Relaxed surfaces of CsSnS4Y4 (R-3m)

Miller indices refer to the conventional cell with roughly a = 4.0 Å, c = 54.6 Å. A slab's termination, or an adsorbate's site, needn't be the most stable one. Unless it was free, the lattice is the bulk crystal's, which may come from another functional.

A (0001) slab (2 Cs, 8 S, 2 Sn and 8 Y atoms), relaxed in r2SCAN:
20
Lattice="4.0378 0 0 0 6.9937 0 0 0 34.7365" pbc="T T F"
Cs 0 0.008 8.387
S 0 2.319 10.778
S 2.019 5.835 10.759
Y 2.019 1.181 12.186
Y 0 4.641 12.168
S 2.019 3.5 13.806
S 0 6.984 13.806
Y 0 2.33 15.437
Y 2.019 5.825 15.44
Sn 2.019 1.166 17.368
Sn 0 4.662 17.368
Y 0 0.002 19.3
Y 2.019 3.5 19.297
S 0 2.341 20.931
S 2.019 5.824 20.931
Y 2.019 1.15 22.55
Y 0 4.683 22.568
S 0 0.012 23.959
S 2.019 3.49 23.977
Cs 0 2.323 26.349
